Relaxed structures from a DFT study of interstitial O in a stack of monoclinic HfO2(010) between TiN(001) electrodes

They can include metastable forms and reference structures, such as a clean host or a free molecule. Learned potentials proposed many of the starting structures, and made any amorphous part.

A periodic cell (Hf56N60O113Ti60), relaxed in r2SCAN:
289
Lattice="10.59 0 0 3.6134 10.0883 0 0.1023 0.1834 29.9502" pbc="T T T"
N 9.446 0.235 0.033
Ti 7.41 0.634 0.024
N 5.344 1.07 0.034
Ti 3.324 1.368 0
Ti 9.734 2.341 0.042
Ti 5.735 3.153 0.034
Ti 1.513 4.106 0.034
Ti 8.062 4.888 0.001
N 10.743 8.653 0.034
Ti 4.516 9.825 0.039
Ti 12.729 8.237 0.126
Ti 3.618 3.613 2.034
Ti 4.256 7.795 2.049
Ti 9.473 0.257 2.12
N 7.416 0.664 2.104
Ti 5.35 1.066 2.116
N 3.306 1.494 2.059
Ti 1.253 1.904 2.054
N 9.788 2.356 2.081
Ti 7.74 2.778 2.094
N 5.68 3.183 2.057
N 1.563 4.022 2.077
Ti 10.105 4.476 2.081
N 8.048 4.874 2.062
Ti 5.998 5.297 2.078
N 3.934 5.707 2.056
Ti 12.459 6.119 2.098
N 10.411 6.555 2.095
Ti 8.359 6.966 2.077
N 6.309 7.379 2.063
N 12.775 8.229 2.095
Ti 10.702 8.637 2.137
N 8.662 9.062 2.102
Ti 6.613 9.476 2.092
N 4.551 9.901 2.083
Ti 5.678 3.19 4.087
N 9.476 0.249 4.197
Ti 7.415 0.675 4.228
N 5.368 1.093 4.216
Ti 3.321 1.52 4.181
N 1.262 1.925 4.164
Ti 9.796 2.352 4.178
N 7.732 2.77 4.2
N 3.636 3.601 4.179
Ti 1.579 4.027 4.178
N 10.106 4.45 4.206
Ti 8.053 4.865 4.181
N 5.998 5.279 4.193
Ti 3.946 5.692 4.19
N 12.471 6.129 4.206
Ti 10.401 6.55 4.237
N 8.363 6.965 4.217
Ti 6.312 7.376 4.192
N 4.249 7.807 4.162
Ti 12.775 8.229 4.2
N 10.72 8.655 4.237
Ti 8.673 9.064 4.222
N 6.614 9.489 4.203
Ti 4.564 9.913 4.17
O 5.689 3.189 6.246
Ti 9.477 0.259 6.282
N 7.424 0.676 6.331
Ti 5.374 1.03 6.313
N 3.328 1.515 6.291
Ti 1.262 1.936 6.258
N 9.803 2.345 6.29
Ti 7.794 2.748 6.286
Ti 3.584 3.623 6.299
N 1.589 4.027 6.293
Ti 10.15 4.429 6.328
N 8.058 4.848 6.346
Ti 6.016 5.339 6.275
N 3.949 5.706 6.277
Ti 12.484 6.135 6.33
N 10.421 6.548 6.335
N 6.304 7.392 6.284
Ti 4.249 7.806 6.265
N 12.778 8.242 6.294
N 8.67 9.073 6.325
Ti 6.616 9.47 6.324
N 4.561 9.917 6.281
Ti 8.366 6.971 6.376
Ti 10.71 8.673 6.357
N 1.289 1.929 8.339
N 5.908 5.338 8.331
Ti 3.855 5.758 8.313
Ti 6.206 7.474 8.325
N 4.23 7.836 8.343
Ti 12.839 8.292 8.332
Ti 4.548 9.925 8.346
N 9.503 0.255 8.429
Ti 7.428 0.77 8.39
Ti 3.313 1.496 8.361
Ti 9.879 2.288 8.36
N 7.712 2.742 8.387
N 3.68 3.58 8.405
Ti 1.614 3.995 8.353
Ti 10.478 6.511 8.366
Ti 8.648 9.152 8.369
N 5.369 1.135 8.453
Ti 8.094 4.665 8.456
N 12.466 6.175 8.525
N 8.363 6.916 8.519
N 10.697 8.678 8.529
N 6.606 9.485 8.518
N 10.151 4.4 8.554
Ti 5.597 3.148 8.925
N 6.46 4.925 9.529
O 3.206 1.286 10.437
O 9.982 2.183 10.436
O 3.913 5.764 10.414
O 4.521 9.862 10.446
O 7.737 0.605 10.52
O 1.694 4.264 10.52
O 6.38 7.373 10.484
O 12.696 8.374 10.533
Hf 8.305 6.762 10.627
O 8.52 4.802 10.653
O 10.513 6.668 10.669
O 8.592 8.914 10.71
Hf 10.634 8.902 10.694
O 5.093 3.201 10.808
Hf 12.67 6.355 10.834
Hf 6.424 9.437 10.784
Hf 10.28 3.994 10.983
Hf 9.703 0.304 11.158
Hf 3.12 2.932 11.445
Hf 5.547 5.199 11.432
O 1.36 2.726 12.535
O 5.255 6.72 12.672
O 12.558 6.148 12.835
O 10.976 8.984 12.803
O 9.257 1.377 12.943
O 6.716 4.224 12.916
O 9.677 4.189 12.922
O 4.038 4.271 12.856
O 8.474 6.776 12.868
O 3.3 9.107 12.87
O 6.24 9.351 12.858
O 3.965 1.739 13.013
Hf 4.755 8.097 13.841
Hf 5.376 2.994 13.914
Hf 10.627 2.688 13.951
Hf 9.848 7.8 13.974
Hf 8.184 5.024 14.136
Hf 3.689 0.227 14.316
Hf 2.837 5.199 14.328
Hf 12.62 9.928 14.277
O 5.545 1.141 14.842
O 10.724 0.973 14.997
O 9.929 6.114 14.954
O 4.431 6.262 15.045
O 1.454 3.787 15.218
O 8.553 8.805 15.18
O 4.151 3.717 15.411
O 6.759 3.746 15.371
O 9.372 3.704 15.424
O 11.193 8.719 15.39
O 5.945 8.864 15.39
O 3.264 8.694 15.482
O 7.244 6.237 15.61
O 8.138 1.122 15.728
O 2.785 1.224 15.736
O 12.506 6.198 15.83
Hf 6.426 0.123 16.4
Hf 5.541 5.188 16.398
Hf 10.828 5.105 16.458
Hf 4.679 10.148 16.519
Hf 7.285 7.894 16.838
Hf 2.829 2.908 16.901
Hf 8.109 2.86 16.871
Hf 12.571 7.896 16.935
O 6.373 1.819 17.511
O 1.09 1.85 17.521
O 5.593 6.887 17.535
O 10.82 6.845 17.565
O 8.711 9.287 17.794
O 4.265 4.289 17.897
O 9.549 4.252 17.92
O 1.616 4.275 17.966
O 6.904 4.277 17.977
O 3.419 9.311 17.963
O 6.085 9.315 17.987
O 11.35 9.317 18.004
O 3.748 1.841 18.341
O 8.199 6.854 18.329
O 9.017 1.818 18.371
O 2.92 6.861 18.39
Hf 5.502 2.906 19.024
Hf 10.766 2.884 19.04
Hf 9.919 7.925 19.02
Hf 4.657 7.916 19.058
Hf 7.365 10.185 19.441
Hf 2.924 5.128 19.474
Hf 8.199 5.11 19.46
Hf 12.636 10.18 19.476
O 10.774 1.145 20.098
O 5.505 1.15 20.103
O 4.661 6.174 20.115
O 9.93 6.194 20.128
O 6.798 3.732 20.485
O 1.499 3.751 20.462
O 5.928 8.808 20.476
O 8.575 8.806 20.54
O 11.217 8.789 20.507
O 4.158 3.744 20.577
O 9.432 3.73 20.571
O 3.288 8.793 20.576
O 2.859 1.145 20.914
O 7.274 6.199 20.899
O 8.142 1.142 20.985
O 12.621 6.197 20.955
Hf 1.097 0.148 21.602
Hf 5.595 5.135 21.619
Hf 10.874 5.142 21.586
Hf 10.015 10.213 21.624
Hf 7.289 7.914 22.008
Hf 12.607 7.935 22.044
Hf 2.883 2.843 22.058
Hf 8.209 2.848 22.129
O 1.141 1.869 22.68
O 5.559 6.884 22.708
O 6.444 1.797 22.826
O 10.913 6.831 22.751
O 9.593 4.346 23.034
O 6.93 4.25 23.108
O 1.737 4.262 23.094
O 4.304 4.283 23.108
O 6.107 9.343 23.078
O 8.711 9.343 23.086
O 11.39 9.308 23.123
O 3.43 9.399 23.061
O 8.236 6.861 23.433
O 9.266 1.829 23.543
O 3.727 1.831 23.604
O 2.935 6.965 23.598
Hf 10.877 3.053 24.217
Hf 9.928 7.907 24.172
Hf 4.697 8.109 24.18
Hf 5.455 2.908 24.282
Hf 2.994 5.212 24.551
Hf 8.17 5.154 24.601
Hf 7.331 10.076 24.638
Hf 12.614 10.102 24.657
O 5.194 1.251 25.523
O 11.851 4.792 25.454
O 4.736 6.548 25.524
O 0.925 1.83 25.616
O 9.373 3.775 25.625
O 6.797 3.923 25.603
O 9.62 6.349 25.571
O 8.553 8.721 25.59
O 11.146 8.879 25.569
O 5.861 9.062 25.615
O 7.966 1.356 25.745
O 4.126 3.943 25.702
O 3.294 8.863 25.697
Hf 10.006 10.157 26.616
Hf 6.056 5.435 26.932
Hf 10.53 4.855 27.056
Hf 7.928 2.858 27.212
Hf 8.513 7.272 27.236
Hf 4.563 8.113 27.241
Hf 1.188 1.819 27.606
O 8.159 5.06 27.72
O 6.452 7.368 27.74
O 3.213 1.8 27.769
Hf 3.739 3.727 27.757
O 4.137 5.907 27.83
O 9.9 2.787 27.862
O 5.857 3.497 27.867
O 1.666 4.028 27.857
O 10.414 6.658 27.904
O 4.523 9.988 27.913
O 7.368 1.064 28.038
O 8.922 9.16 27.971
N 4.314 7.986 29.705
N 8.449 7.15 29.836
N 1.32 2.06 29.86
N 7.842 2.968 29.864
N 3.721 3.781 29.864
N 10.2 4.647 29.903
N 6.095 5.473 29.924
Ti 4.025 5.971 29.921
N 12.556 6.325 29.936
Ti 10.536 6.754 29.918
Ti 6.413 7.581 29.939
Ti 8.782 9.271 29.943
N 6.712 9.645 29.937

A periodic cell (Hf56N60O113Ti60), relaxed in r2SCAN:
289
Lattice="10.59 0 0 3.6134 10.0883 0 0.1023 0.1834 29.9502" pbc="T T T"
N 9.428 0.225 0.04
Ti 7.39 0.629 0.032
N 5.323 1.062 0.045
Ti 3.306 1.355 0.011
Ti 5.727 3.156 0.044
Ti 1.486 4.096 0.048
Ti 8.044 4.88 0.004
N 12.434 6.133 0.004
Ti 6.296 7.383 0.001
N 10.724 8.646 0.044
Ti 4.494 9.816 0.048
Ti 9.713 2.332 0.051
Ti 12.71 8.231 0.14
Ti 9.445 0.247 2.13
N 7.395 0.659 2.116
Ti 5.334 1.059 2.129
N 3.281 1.484 2.059
Ti 1.228 1.895 2.071
N 9.764 2.347 2.093
Ti 7.718 2.777 2.097
N 5.656 3.176 2.069
Ti 3.595 3.605 2.068
N 1.537 4.012 2.081
Ti 10.078 4.47 2.093
N 8.023 4.867 2.084
Ti 5.976 5.288 2.075
N 3.912 5.697 2.069
Ti 12.436 6.11 2.116
N 10.389 6.545 2.107
Ti 8.336 6.954 2.086
N 6.287 7.37 2.078
Ti 4.235 7.783 2.059
N 12.753 8.22 2.111
Ti 10.676 8.629 2.147
N 8.64 9.054 2.11
Ti 6.596 9.467 2.106
N 4.528 9.89 2.094
Ti 5.66 3.183 4.097
N 9.451 0.236 4.211
Ti 7.396 0.664 4.242
N 5.342 1.084 4.226
Ti 3.291 1.493 4.17
N 1.232 1.91 4.177
Ti 9.763 2.339 4.191
N 7.701 2.763 4.213
N 3.604 3.591 4.197
Ti 1.542 4.019 4.17
N 10.08 4.442 4.221
Ti 8.018 4.859 4.223
N 5.967 5.268 4.205
Ti 3.919 5.695 4.21
N 12.447 6.117 4.223
N 8.338 6.961 4.225
Ti 6.282 7.363 4.207
N 4.226 7.794 4.182
Ti 12.756 8.219 4.22
N 10.698 8.645 4.249
Ti 8.648 9.059 4.236
N 6.588 9.477 4.216
Ti 4.533 9.893 4.182
Ti 10.385 6.54 4.256
Ti 3.545 3.597 6.249
Ti 9.456 0.238 6.299
N 7.398 0.669 6.337
Ti 5.331 1.024 6.318
N 3.298 1.487 6.325
Ti 1.239 1.921 6.27
N 9.769 2.33 6.299
Ti 7.763 2.741 6.313
O 5.656 3.179 6.285
N 1.544 4.023 6.329
Ti 10.072 4.43 6.35
N 8.01 4.852 6.327
Ti 5.973 5.339 6.336
N 3.917 5.691 6.309
N 10.4 6.541 6.344
N 6.286 7.378 6.298
Ti 4.23 7.784 6.292
N 12.761 8.226 6.319
N 8.644 9.069 6.335
Ti 6.587 9.454 6.331
N 4.534 9.897 6.289
Ti 12.455 6.12 6.353
Ti 8.354 6.978 6.379
Ti 10.691 8.662 6.372
N 1.214 1.869 8.312
N 3.771 3.618 8.307
Ti 4.522 9.888 8.348
N 9.481 0.235 8.44
Ti 7.418 0.759 8.39
N 5.349 1.119 8.44
Ti 9.819 2.277 8.36
N 7.682 2.77 8.426
Ti 1.526 3.997 8.396
Ti 7.957 4.778 8.372
Ti 3.965 5.803 8.367
Ti 10.446 6.52 8.373
Ti 6.238 7.339 8.352
N 4.233 7.821 8.39
Ti 12.822 8.25 8.374
Ti 8.623 9.144 8.374
Ti 3.267 1.529 8.489
N 5.973 5.219 8.51
N 8.367 6.945 8.527
N 10.689 8.675 8.538
N 6.587 9.461 8.519
N 10.095 4.42 8.582
N 12.468 6.129 8.562
Ti 5.732 3.083 8.882
N 3.038 3.316 9.425
O 4.504 9.875 10.442
O 7.73 0.642 10.523
O 3.347 1.124 10.548
O 9.936 2.235 10.456
O 3.888 5.715 10.459
O 6.392 7.244 10.494
O 7.977 4.906 10.589
O 12.656 8.362 10.561
O 5.368 3.316 10.687
O 10.455 6.642 10.682
Hf 8.377 6.875 10.679
O 8.588 8.94 10.698
Hf 10.654 8.951 10.703
Hf 9.968 4.128 10.804
Hf 6.377 9.381 10.785
O 11.96 4.367 10.914
Hf 12.651 6.299 10.92
Hf 9.706 0.333 11.168
Hf 5.694 5.29 11.283
Hf 3.146 2.877 11.47
O 5.211 6.678 12.626
O 1.572 2.378 12.656
O 4.04 4.222 12.827
O 9.665 4.163 12.832
O 10.979 9.022 12.797
O 9.26 1.387 12.935
O 4.238 1.674 12.918
O 6.707 4.337 12.931
O 12.653 6.323 12.929
O 8.521 6.802 12.853
O 3.35 9.151 12.867
O 6.294 9.296 12.852
Hf 4.783 8.079 13.819
Hf 10.698 2.678 13.865
Hf 5.425 3.03 13.893
Hf 9.896 7.82 13.985
Hf 8.231 5.019 14.141
Hf 3.742 0.259 14.276
Hf 2.912 5.23 14.319
Hf 12.659 9.951 14.287
O 5.535 1.202 14.942
O 9.988 6.111 14.92
O 10.702 1.028 15.024
O 4.504 6.277 15.045
O 1.498 3.813 15.166
O 8.582 8.831 15.156
O 4.209 3.74 15.408
O 9.426 3.711 15.396
O 6.828 3.752 15.363
O 11.231 8.73 15.389
O 5.973 8.871 15.375
O 3.305 8.705 15.466
O 7.3 6.248 15.606
O 8.154 1.132 15.718
O 2.791 1.252 15.672
O 12.573 6.188 15.852
Hf 6.453 0.145 16.404
Hf 10.878 5.099 16.43
Hf 5.599 5.188 16.399
Hf 4.711 10.16 16.488
Hf 7.313 7.912 16.823
Hf 2.873 2.912 16.874
Hf 8.166 2.868 16.853
Hf 12.608 7.899 16.927
O 1.148 1.85 17.518
O 6.446 1.822 17.545
O 10.85 6.849 17.543
O 5.632 6.892 17.53
O 8.743 9.29 17.788
O 1.661 4.272 17.949
O 4.309 4.295 17.895
O 9.595 4.255 17.904
O 3.457 9.316 17.948
O 6.949 4.284 17.966
O 6.116 9.327 17.974
O 11.387 9.314 18.006
O 3.799 1.838 18.308
O 8.231 6.863 18.321
O 9.075 1.815 18.351
O 2.95 6.872 18.393
Hf 5.54 2.91 19.015
Hf 10.808 2.883 19.022
Hf 4.69 7.923 19.043
Hf 9.953 7.924 19.002
Hf 8.235 5.118 19.448
Hf 7.393 10.191 19.43
Hf 2.957 5.131 19.462
Hf 12.669 10.185 19.465
O 5.522 1.159 20.109
O 10.804 1.151 20.095
O 4.692 6.179 20.107
O 9.964 6.197 20.118
O 6.829 3.737 20.479
O 1.529 3.755 20.455
O 5.956 8.812 20.468
O 8.602 8.81 20.532
O 11.243 8.79 20.506
O 4.185 3.748 20.575
O 9.462 3.732 20.561
O 3.315 8.798 20.569
O 2.878 1.152 20.9
O 7.303 6.198 20.893
O 8.163 1.146 20.972
O 12.648 6.196 20.951
Hf 1.121 0.149 21.593
Hf 5.619 5.136 21.61
Hf 10.898 5.141 21.577
Hf 10.037 10.211 21.613
Hf 2.904 2.846 22.048
Hf 7.314 7.914 21.996
Hf 12.628 7.936 22.032
Hf 8.23 2.851 22.114
O 1.163 1.868 22.68
O 10.933 6.83 22.746
O 5.581 6.884 22.703
O 6.467 1.795 22.823
O 9.613 4.345 23.029
O 6.948 4.247 23.103
O 1.754 4.26 23.092
O 4.324 4.282 23.107
O 6.127 9.341 23.071
O 8.732 9.34 23.082
O 11.409 9.306 23.122
O 3.45 9.4 23.056
O 8.255 6.859 23.429
O 9.28 1.828 23.54
O 3.746 1.828 23.597
O 2.954 6.964 23.59
Hf 10.89 3.048 24.209
Hf 9.945 7.903 24.166
Hf 4.712 8.107 24.167
Hf 5.471 2.9 24.272
Hf 3.008 5.211 24.546
Hf 8.179 5.151 24.595
Hf 7.345 10.072 24.631
Hf 12.624 10.102 24.652
O 5.203 1.247 25.523
O 11.866 4.792 25.456
O 4.739 6.548 25.521
O 0.921 1.829 25.623
O 9.38 3.773 25.622
O 6.804 3.915 25.601
O 9.628 6.346 25.572
O 8.563 8.715 25.587
O 11.156 8.876 25.568
O 5.871 9.061 25.611
O 4.139 3.947 25.708
O 3.303 8.858 25.69
O 7.975 1.349 25.752
Hf 10.009 10.148 26.617
Hf 6.044 5.425 26.918
Hf 10.533 4.853 27.045
Hf 7.922 2.854 27.212
Hf 8.505 7.264 27.229
Hf 4.563 8.112 27.229
Hf 1.175 1.813 27.613
O 8.144 5.056 27.721
O 6.444 7.356 27.741
O 3.2 1.798 27.783
Hf 3.73 3.724 27.759
O 4.126 5.904 27.833
O 9.89 2.785 27.868
O 5.844 3.496 27.874
O 1.657 4.023 27.869
O 10.4 6.648 27.912
O 4.51 9.979 27.919
O 7.352 1.064 28.044
O 8.914 9.151 27.972
N 4.294 7.979 29.718
N 8.434 7.145 29.849
N 1.302 2.053 29.872
N 7.824 2.961 29.872
N 3.702 3.775 29.87
N 10.183 4.64 29.918
N 6.073 5.467 29.935
Ti 4.01 5.971 29.928
Ti 10.513 6.746 29.924
Ti 8.766 9.261 29.945
N 6.695 9.638 29.947

A periodic cell (Hf56N60O112Ti60), relaxed in r2SCAN:
288
Lattice="10.59 0 0 3.6134 10.0883 0 0.1023 0.1834 29.9502" pbc="T T T"
N 9.421 0.219 0.045
Ti 7.389 0.624 0.031
N 5.319 1.059 0.047
Ti 3.298 1.362 0.005
Ti 5.713 3.138 0.035
Ti 1.484 4.09 0.047
Ti 8.039 4.875 0.006
N 12.428 6.129 0.001
N 10.719 8.64 0.046
N 6.585 9.452 -0.002
Ti 4.487 9.813 0.049
Ti 9.712 2.333 0.051
Ti 12.702 8.223 0.14
Ti 9.439 0.242 2.134
N 7.387 0.649 2.115
Ti 5.324 1.048 2.136
N 3.277 1.479 2.073
Ti 1.225 1.889 2.069
N 9.759 2.34 2.096
Ti 7.716 2.761 2.106
N 5.651 3.167 2.067
Ti 3.586 3.598 2.051
N 1.532 4.007 2.091
Ti 10.07 4.46 2.084
N 8.017 4.859 2.075
Ti 5.966 5.282 2.084
N 3.902 5.694 2.066
Ti 12.427 6.103 2.118
N 10.381 6.538 2.107
Ti 8.33 6.95 2.083
N 6.277 7.367 2.068
Ti 4.226 7.782 2.06
N 12.745 8.214 2.11
Ti 10.67 8.623 2.148
N 8.632 9.047 2.107
Ti 6.586 9.465 2.104
N 4.521 9.886 2.096
Ti 5.642 3.166 4.1
N 9.446 0.23 4.214
Ti 7.389 0.651 4.245
N 5.336 1.075 4.226
Ti 3.29 1.506 4.207
N 1.226 1.905 4.183
Ti 9.75 2.339 4.192
N 7.696 2.752 4.215
N 3.599 3.586 4.2
Ti 1.549 4.004 4.188
N 10.07 4.432 4.227
Ti 8.017 4.842 4.194
N 5.958 5.267 4.171
Ti 3.893 5.683 4.185
N 12.438 6.106 4.23
N 8.329 6.952 4.224
Ti 6.265 7.372 4.184
N 4.215 7.792 4.188
Ti 12.748 8.209 4.224
N 10.69 8.634 4.247
Ti 8.644 9.054 4.228
N 6.581 9.476 4.215
Ti 4.528 9.891 4.188
Ti 10.376 6.527 4.253
Ti 5.964 5.388 6.204
Ti 9.447 0.23 6.304
N 7.394 0.645 6.334
Ti 5.339 0.988 6.31
N 3.299 1.495 6.31
Ti 1.229 1.918 6.275
N 9.759 2.322 6.302
Ti 7.768 2.728 6.315
Ti 3.526 3.605 6.33
N 1.54 4.008 6.32
N 8.001 4.819 6.32
N 3.898 5.671 6.307
N 10.388 6.529 6.343
N 6.269 7.381 6.311
Ti 4.217 7.752 6.316
N 12.753 8.208 6.324
N 8.639 9.041 6.331
Ti 6.579 9.448 6.332
N 4.523 9.885 6.3
Ti 10.077 4.431 6.381
Ti 12.447 6.1 6.352
Ti 8.329 6.928 6.396
Ti 10.684 8.637 6.374
N 5.842 4.633 8.036
Ti 7.427 0.726 8.383
N 5.342 1.036 8.442
Ti 3.246 1.508 8.37
N 1.231 1.907 8.363
Ti 9.805 2.252 8.373
N 7.67 2.716 8.449
Ti 1.553 3.943 8.396
Ti 7.844 4.747 8.416
Ti 3.959 5.621 8.41
Ti 10.417 6.497 8.376
Ti 6.181 7.429 8.413
N 4.208 7.794 8.413
Ti 12.834 8.253 8.371
Ti 8.623 9.126 8.367
Ti 4.513 9.91 8.37
N 9.474 0.222 8.464
N 3.568 3.514 8.504
N 12.47 6.121 8.543
N 8.352 6.94 8.549
N 10.683 8.647 8.546
N 6.578 9.462 8.543
N 10.03 4.41 8.568
Ti 5.61 2.926 8.968
N 5.954 5.495 9.152
O 3.205 1.372 10.436
O 7.727 0.612 10.527
O 9.92 2.221 10.464
O 4.523 9.894 10.463
O 12.05 4.219 10.582
O 8.056 4.901 10.625
O 3.737 5.391 10.573
O 6.405 7.422 10.585
O 12.67 8.321 10.566
O 10.449 6.58 10.678
Hf 8.325 6.887 10.691
Hf 10.656 8.925 10.708
O 8.606 8.989 10.711
O 5.279 3.239 10.818
Hf 9.984 4.12 10.773
Hf 6.441 9.537 10.799
Hf 12.593 6.283 10.872
Hf 9.707 0.32 11.167
Hf 5.639 5.261 11.345
Hf 3.169 3.103 11.371
O 5.06 6.733 12.555
O 1.655 2.679 12.692
O 9.7 4.199 12.816
O 10.989 9.006 12.79
O 9.309 1.407 12.925
O 4.155 1.714 12.917
O 4.101 4.267 12.876
O 6.731 4.351 12.928
O 12.521 6.137 12.866
O 8.517 6.827 12.868
O 3.321 9.142 12.869
O 6.272 9.35 12.853
Hf 4.778 8.11 13.81
Hf 10.725 2.733 13.865
Hf 5.432 3.022 13.872
Hf 9.899 7.833 13.995
Hf 8.249 5.033 14.136
Hf 3.745 0.288 14.277
Hf 2.895 5.206 14.314
Hf 12.68 9.988 14.297
O 5.567 1.194 14.896
O 9.985 6.129 14.937
O 10.754 1.041 14.99
O 4.499 6.285 15.022
O 1.507 3.823 15.23
O 8.591 8.846 15.164
O 4.217 3.735 15.409
O 9.441 3.722 15.386
O 6.835 3.764 15.354
O 11.243 8.756 15.386
O 5.983 8.887 15.375
O 3.316 8.733 15.467
O 7.299 6.261 15.595
O 8.174 1.154 15.725
O 2.817 1.262 15.698
O 12.573 6.222 15.828
Hf 6.46 0.158 16.402
Hf 10.885 5.123 16.443
Hf 5.596 5.203 16.378
Hf 4.726 10.179 16.489
Hf 8.167 2.892 16.85
Hf 7.316 7.926 16.815
Hf 2.877 2.935 16.882
Hf 12.617 7.919 16.925
O 6.439 1.843 17.526
O 1.146 1.868 17.52
O 5.633 6.906 17.52
O 10.864 6.87 17.55
O 8.749 9.308 17.787
O 4.31 4.313 17.892
O 9.594 4.272 17.901
O 3.463 9.334 17.947
O 1.66 4.295 17.965
O 6.949 4.301 17.964
O 6.123 9.339 17.974
O 11.391 9.335 18.002
O 3.798 1.857 18.322
O 8.236 6.878 18.317
O 9.069 1.837 18.356
O 2.956 6.886 18.389
Hf 5.541 2.926 19.01
Hf 10.808 2.898 19.024
Hf 4.696 7.934 19.038
Hf 9.955 7.941 19.003
Hf 8.234 5.134 19.445
Hf 7.398 10.206 19.429
Hf 2.96 5.147 19.465
Hf 12.673 10.201 19.463
O 5.531 1.171 20.103
O 10.807 1.166 20.095
O 4.696 6.194 20.107
O 9.965 6.211 20.117
O 6.83 3.75 20.478
O 1.531 3.766 20.462
O 5.959 8.823 20.468
O 8.605 8.824 20.534
O 11.246 8.803 20.503
O 9.462 3.748 20.561
O 4.187 3.762 20.576
O 3.318 8.811 20.569
O 2.884 1.161 20.906
O 7.304 6.211 20.892
O 8.166 1.157 20.974
O 12.648 6.209 20.951
Hf 6.426 0.134 21.613
Hf 1.122 0.159 21.591
Hf 5.62 5.147 21.609
Hf 10.898 5.153 21.576
Hf 2.903 2.858 22.048
Hf 7.314 7.926 21.996
Hf 12.629 7.949 22.03
Hf 8.23 2.863 22.112
O 1.162 1.878 22.68
O 10.933 6.842 22.745
O 5.582 6.894 22.704
O 6.464 1.806 22.822
O 9.613 4.355 23.03
O 1.753 4.27 23.094
O 4.323 4.292 23.108
O 6.947 4.257 23.103
O 8.732 9.35 23.083
O 11.409 9.317 23.121
O 3.45 9.409 23.056
O 6.126 9.35 23.072
O 8.253 6.867 23.429
O 9.278 1.838 23.54
O 3.742 1.838 23.601
O 2.954 6.972 23.588
Hf 10.888 3.056 24.207
Hf 9.944 7.911 24.165
Hf 4.712 8.115 24.167
Hf 5.469 2.907 24.271
Hf 3.006 5.221 24.546
Hf 8.177 5.158 24.594
Hf 7.344 10.08 24.631
Hf 12.624 10.111 24.651
O 5.202 1.253 25.523
O 11.865 4.798 25.46
O 4.737 6.555 25.523
O 0.912 1.831 25.621
O 9.376 3.779 25.623
O 6.801 3.921 25.601
O 9.624 6.351 25.573
O 8.56 8.721 25.588
O 11.155 8.882 25.567
O 5.869 9.068 25.611
O 4.138 3.955 25.71
O 3.3 8.864 25.689
O 7.971 1.354 25.751
Hf 10.005 10.15 26.616
Hf 6.039 5.427 26.922
Hf 10.529 4.855 27.046
Hf 7.919 2.855 27.208
Hf 8.501 7.267 27.231
Hf 4.556 8.11 27.227
Hf 1.168 1.81 27.609
O 8.139 5.054 27.722
O 6.438 7.358 27.742
O 3.194 1.797 27.778
Hf 3.721 3.726 27.757
O 4.119 5.905 27.833
O 9.883 2.781 27.869
O 5.84 3.494 27.876
O 1.649 4.019 27.867
O 10.395 6.649 27.914
O 4.503 9.977 27.922
O 7.348 1.066 28.045
O 8.912 9.154 27.974
N 4.287 7.975 29.722
N 8.426 7.14 29.847
N 1.297 2.047 29.872
N 7.817 2.954 29.881
N 3.698 3.767 29.872
N 10.175 4.633 29.912
N 6.068 5.462 29.935
Ti 4 5.96 29.933
Ti 10.507 6.738 29.927
Ti 6.391 7.568 29.947
Ti 8.759 9.259 29.945
